Relaxed surfaces of Cu2InAlS2Se2 (C2)

Miller indices refer to the conventional cell with roughly a = 7.8 Å, b = 11.1 Å, c = 5.5 Å, beta = 135.0°. A slab's termination, or an adsorbate's site, needn't be the most stable one. Unless it was free, the lattice is the bulk crystal's, which may come from another functional.

A (11-1) slab (3 Al, 6 Cu, 3 In, 6 S and 6 Se atoms), relaxed in r2SCAN with the first 10 atoms held:
24
Lattice="5.5443 0 0 -2.7557 6.2016 0 0 0 28.7309" pbc="T T F"
Cu 2.739 0.127 11.633
Se -1.509 4.458 12.134
In -0.033 2.452 12.797
S 4.088 0.505 13.479
Al 2.739 5.005 14.075
Se 1.444 3.124 14.8
Cu 2.723 1.079 15.213
S -1.398 5.549 15.794
Cu -0.049 3.844 16.597
Se 4.002 1.974 17.098
Se 1.154 0.766 7.084
In -0.431 5.153 8.319
S 4.076 2.965 8.457
Al 0.001 1.368 9.044
Se 1.525 5.636 9.867
Cu 2.775 3.547 10.217
S 1.386 1.836 10.831
In 5.53 0.016 17.784
S 1.358 4.225 18.369
Al 2.768 2.555 19.104
Se 1.558 0.563 19.8
Cu -0.302 4.389 19.781
Cu -0.147 1.877 20.532
S 3.798 3.219 20.961

A (100) slab (4 Al, 8 Cu, 4 In, 8 S and 8 Se atoms), relaxed in r2SCAN with the first 12 atoms held:
32
Lattice="5.5508 0 0 0 11.0918 0 0 0 25.4859" pbc="T T F"
Cu 0 0.173 11.357
Cu 2.775 2.626 11.357
In 0 5.572 11.357
Al 2.775 8.263 11.357
Se 1.277 9.621 12.644
S 4.249 1.462 12.714
Se 1.482 4.075 12.842
S 4.061 7.008 12.772
In 2.759 0.026 14.129
Al 5.534 2.717 14.129
Cu 2.759 5.719 14.129
Cu 5.534 8.172 14.129
Se 1.486 3.806 7.066
S 4.76 1.141 7.193
In 2.594 1.545 7.975
Al 0.004 2.73 8.576
Cu 2.267 5.174 8.762
Cu 0.001 8.376 9.718
Se 4.064 4.09 9.856
S 1.563 6.929 9.915
Se 3.894 9.844 9.982
S 1.272 1.507 10.068
S 1.487 7.053 15.418
Se 4.415 4.298 15.504
S 1.196 1.383 15.571
Se 4.246 9.636 15.63
Cu 2.758 2.83 15.768
Cu 0.492 10.72 16.724
Al 2.755 8.276 16.91
In 0.165 7.091 17.511
S 3.55 6.687 18.293
Se 1.273 9.352 18.42

A (110) slab (3 Al, 6 Cu, 3 In, 6 S and 6 Se atoms), relaxed in r2SCAN with the first 10 atoms held:
24
Lattice="5.5508 0 0 2.759 6.2001 0 0 0 28.5242" pbc="T T F"
S 6.787 5.658 11.436
Cu 5.502 1.107 12.129
Se 4.208 3.067 12.81
Cu 5.485 5.112 13.226
S 1.424 0.672 13.864
Al 2.71 2.427 14.568
Se 6.763 4.217 15.112
In 5.485 0.02 15.771
S 3.996 1.937 16.395
Cu 5.469 3.585 17.088
Se 3.832 0.557 7.456
Cu 2.752 5.455 8.108
Cu 5.058 2.126 8.666
S 4.327 4.275 8.974
Al 5.612 6.123 9.509
Se 1.273 1.665 10.154
In 2.689 3.723 10.826
Se 4.171 5.577 17.772
Cu 2.854 1.314 18.317
S 1.482 3.134 18.722
Al 2.67 4.948 19.567
In 5.075 2.648 20.105
Se 3.925 0.42 20.305
S 3.91 4.358 21.294

A (20-1) slab (3 Al, 6 Cu, 3 In, 6 S and 6 Se atoms), relaxed in r2SCAN with the first 8 atoms held:
24
Lattice="6.7863 0 0 -2.2782 6.3925 0 0 0 24.2649" pbc="T T F"
Cu 6.64 0.092 11.107
Se 2.242 0.626 11.109
In 2.227 3.204 11.107
Se 4.66 4.055 11.104
S 5.611 0.87 12.987
Al -1.1 3.154 13.074
Cu 1.228 6.298 13.074
S 1.026 3.992 13.161
Se 4.541 3.715 6.788
Se 2.415 0.827 7.162
Cu 2.549 3.134 7.819
In -2.008 5.97 7.775
Cu 5.574 3.272 8.918
S 1.028 4.095 9.094
Al 1.187 6.389 9.12
S 5.561 0.882 9.245
In 0.044 0.012 15.02
Se 2.417 0.962 15.035
Se 4.444 3.831 15.008
Cu 1.954 3.505 15.212
Al 1.454 5.994 16.449
Cu -0.731 2.882 16.516
S 5.581 0.713 17.05
S 1.068 3.999 17.215
